Crystal record: Lu3CoO (R-3c)

This crystal was derived from Sc3IrO (C2/c; itself a constructed crystal) by replacing Sc by Lu, then replacing Ir by Co.

We optimised the atoms and lattice with plane-wave r2SCAN in VASP, keeping the symmetry. For comparison we relaxed it with PBEsol (VASP) and the machine-learned potential PET-OMat-S.

Computing times, on virtual CPUs of a shared Intel Xeon server
Method | k-points | One run
r2SCAN (VASP) | 6×6×6 | not given
PBEsol (VASP) | 6×6×6 | not given
PET-OMat-S | n/a | under 1 s on 1 CPU
PBEsol+DMFT (w2dynamics) | 6×6×6 | 6.3 min on 8 CPUs
One run is the wall time to compute the 10-atom cell from scratch, at fixed geometry with those k-points, plus any analysis of its bands, orbitals and charges, which differs between methods. DMFT's k-points and times are for primitive cells, which can have fewer atoms, and one run covers its bands and all the iterations of its loop.

The properties listed below are for a state with no moment on Co. The density of states is a broadened average over interpolated bands, and can be 20% or more from the value at the Fermi level itself.

The crystal is trigonal (R-3c). Its primitive cell in fractional coordinates:
a, b, c = 6.329, 6.329, 6.329 Å; α, β, γ = 119.95°, 119.95°, 60.05°
O 0 0.5 0
O 0.5 0 0.5
Lu 0.353 0.647 0.25
Lu 0.647 0.353 0.75
Lu 0.147 0.25 0.647
Lu 0.853 0.75 0.353
Lu 0.75 0.853 0.853
Lu 0.25 0.147 0.147
Co 0.75 0.25 0.25
Co 0.25 0.75 0.75

Formation energy (eV/atom): r2SCAN gives −1.297, PBEsol gives −1.272
Volume per atom (Å³): r2SCAN gives 17.95, PBEsol gives 17.49, PET-OMat-S gives 18.63
Bulk modulus (GPa): PET-OMat-S gives 91
Density of states at E_F (states/eV per atom): r2SCAN gives 0.85, PBEsol gives 0.87

It has no band gap in r2SCAN, and the states at the Fermi level are mainly Lu d and Co d. Dynamical mean-field theory (PBEsol+DMFT in w2dynamics; U = 8.1 eV and J = 0.88 eV on Co d; a static U of 8 eV on O p; no 4f states) describes the paramagnet at 600 K. Such results depend on U and J, and some true Mott insulators stay metals. The paramagnet is a Fermi liquid. It has a mass enhancement of 1.1 and no large unscreened d moment.

At 0 K, PET-OMat-S finds no imaginary vibration in a supercell of 80 atoms.